Relaxed crystal structures

AlGe2Sb (I-42d), relaxed in r2SCAN+rVV10:
{"group": "I-42d", "cell": {"a": 5.92, "c": 11.932}, "sites": [["Al", "4a", 0, 0, 0], ["Ge", "8d", 0.2253, 0.25, 0.125], ["Sb", "4b", 0, 0, 0.5]]}
